Relaxed crystal structures

Cu2Mn3Te4 (P-42m), relaxed in r2SCAN+rVV10:
{"group": "P-42m", "cell": {"a": 6.242, "c": 5.895}, "sites": [["Mn", "1a", 0, 0, 0], ["Mn", "2e", 0.5, 0, 0], ["Cu", "1c", 0, 0, 0.5], ["Cu", "1b", 0.5, 0.5, 0.5], ["Te", "4n", 0.2513, 0.2513, 0.2665]]}

Cu2Mn3Te4 (P-42m), relaxed in r2SCAN+rVV10:
{"group": "P-42m", "cell": {"a": 6.052, "c": 6.337}, "sites": [["Mn", "1a", 0, 0, 0], ["Mn", "1c", 0, 0, 0.5], ["Mn", "1d", 0.5, 0.5, 0], ["Cu", "2f", 0.5, 0, 0.5], ["Te", "4n", 0.2553, 0.2553, 0.2612]]}

RbCuMn3Te4 (Imm2), relaxed in r2SCAN+rVV10:
{"group": "Imm2", "cell": {"a": 4.36, "b": 4.309, "c": 26.981}, "sites": [["Rb", "2a", 0, 0, 0.1429], ["Cu", "2b", 0, 0.5, 0.276], ["Mn", "2b", 0, 0.5, 0.7762], ["Mn", "2b", 0, 0.5, -0.0084], ["Mn", "2b", 0, 0.5, 0.4905], ["Te", "2a", 0, 0, 0.9312], ["Te", "2a", 0, 0, 0.5534], ["Te", "2a", 0, 0, 0.714], ["Te", "2a", 0, 0, 0.3335]]}

MnTe (I4/mmm), relaxed in r2SCAN+rVV10:
{"group": "I4/mmm", "cell": {"a": 4.185, "c": 31.379}, "sites": [["Mn", "2a", 0, 0, 0], ["Mn", "8g", 0, 0.5, 0.1496], ["Te", "2b", 0, 0, 0.5], ["Te", "4e", 0, 0, 0.0956], ["Te", "4e", 0, 0, 0.2963]]}

Cu2MnTe2 (R-3m), relaxed in r2SCAN+rVV10:
{"group": "R-3m", "cell": {"a": 4.28, "c": 43.913}, "sites": [["Mn", "6c", 0, 0, 0.315], ["Te", "6c", 0, 0, 0.3765], ["Cu", "6c", 0, 0, 0.4712], ["Cu", "6c", 0, 0, 0.1544], ["Te", "6c", 0, 0, 0.2139]]}

Cu2MnTe2 (P-3m1), relaxed in r2SCAN+rVV10:
{"group": "P-3m1", "cell": {"a": 4.277, "c": 14.49}, "sites": [["Mn", "2d", "1/3", "2/3", 0.9444], ["Te", "2d", "1/3", "2/3", 0.1309], ["Cu", "2c", 0, 0, 0.4125], ["Cu", "2d", "1/3", "2/3", 0.4631], ["Te", "2d", "1/3", "2/3", 0.6433]]}

Cu2MnTe2 (C2/m), relaxed in r2SCAN+rVV10:
{"group": "C2/m", "cell": {"a": 7.498, "b": 4.309, "c": 14.744, "beta": 101.62}, "sites": [["Mn", "4i", 0.6889, 0, 0.057], ["Te", "4i", 0.3854, 0, 0.1302], ["Cu", "4i", 0.5133, 0, 0.4151], ["Cu", "4i", 0.1953, 0, 0.456], ["Te", "4i", 0.8257, 0, 0.3616]]}

Cu2MnTe2 (C2/c), relaxed in r2SCAN+rVV10:
{"group": "C2/c", "cell": {"a": 30.01, "b": 4.396, "c": 7.282, "beta": 105.52}, "sites": [["Cu", "8f", 0.208, 0.1803, 0.4855], ["Cu", "8f", 0.2337, 0.3227, 0.1655], ["Mn", "8f", 0.0282, 0.2513, 0.6106], ["Te", "8f", 0.0653, 0.248, 0.9923], ["Te", "8f", 0.1786, 0.3055, 0.7922]]}
